Hexagonal YRuP from first principles

The starting structure is a guess, made by putting other elements into another crystal's structure, and relaxing or resizing it with learned potentials.

Our DFT code relaxed the cell in r2SCAN, with our DFT code's soft PAW datasets, plane waves to 500 eV, Gaussian smearing of 0.1 eV. A copy was also relaxed with PBEsol (our DFT code).

Computing times, on virtual CPUs of a shared AMD EPYC server
Method | k-points | One run
r2SCAN (our DFT code) | 6×6×9 | 55 s on 1 CPU
PBEsol (our DFT code) | 6×6×9 | 21 s on 1 CPU
MS-PBEl (VASP) | 6×6×9 | not given
r2SCAN+SOC (our DFT code) | 6×6×9 | 3.6 min on 8 CPUs
HSE06 (our DFT code) | 6×6×9 | 64 s on 8 CPUs
PBEsol+DMFT (w2dynamics) | 10×6×6 | not given
One run is the wall time to compute the 9-atom cell from scratch, at fixed geometry with those k-points, plus any analysis of its bands, orbitals and charges, which differs between methods. DMFT's k-points and times are for primitive cells, which can have fewer atoms, and one run covers its bands and all the iterations of its loop.

The formation energy's elemental references include orthorhombic P. The resistivity is only the part that phonons cause in a perfect, ordered crystal, by the Boltzmann equation with harmonic phonons and no thermal expansion. In tests, half of 74 compounds measured 1.1 to 2 times r2SCAN's value, or 1.2 to 2.1 times PBEsol's, in part from their defects. A quarter measured more, carbides often several times as much, and a few about a third less than was computed. The mean over directions is the inverse of the mean conductivity, and is near a polycrystal's value.

The crystal is hexagonal (P-62m). Its primitive cell in extended XYZ format, in Å:
9
Lattice="6.8443 0 0 -3.4221 5.9273 0 0 0 3.7667" pbc="T T T"
P 0 0 0
P 3.422 1.976 1.883
P 0 3.952 1.883
Y -2.026 3.509 0
Y 4.052 0 0
Y 1.396 2.418 0
Ru -0.8 1.385 1.883
Ru 1.6 0 1.883
Ru 2.622 4.542 1.883

At 0 K, r2SCAN finds no imaginary vibration in a supercell of 144 atoms.

Formation energy (eV/atom): r2SCAN gives −1.202, PBEsol gives −1.152
Volume per atom (Å³): r2SCAN gives 16.98, PBEsol gives 16.48
Resistivity from phonons at 300 K (mean over directions), in μΩ cm: r2SCAN gives 30, PBEsol gives 23
Bulk modulus (GPa): PBEsol gives 164

It has no band gap in r2SCAN, and the states at the Fermi level are mainly Ru d and Y d. It has none in HSE06 either. With denser meshes of phonons and over the Fermi surface, r2SCAN gives a resistivity from phonons at 300 K (mean over directions) of 33 μΩ cm. Dynamical mean-field theory (PBEsol+DMFT in w2dynamics; U = 4.7 eV and J = 0.62 eV on Ru d; a static U of 2 eV on P p) describes the paramagnet at 600 K. Such results depend on U and J, and some true Mott insulators stay metals. The paramagnet is a Fermi liquid. It has a mass enhancement of 1.1 and no large unscreened d moment.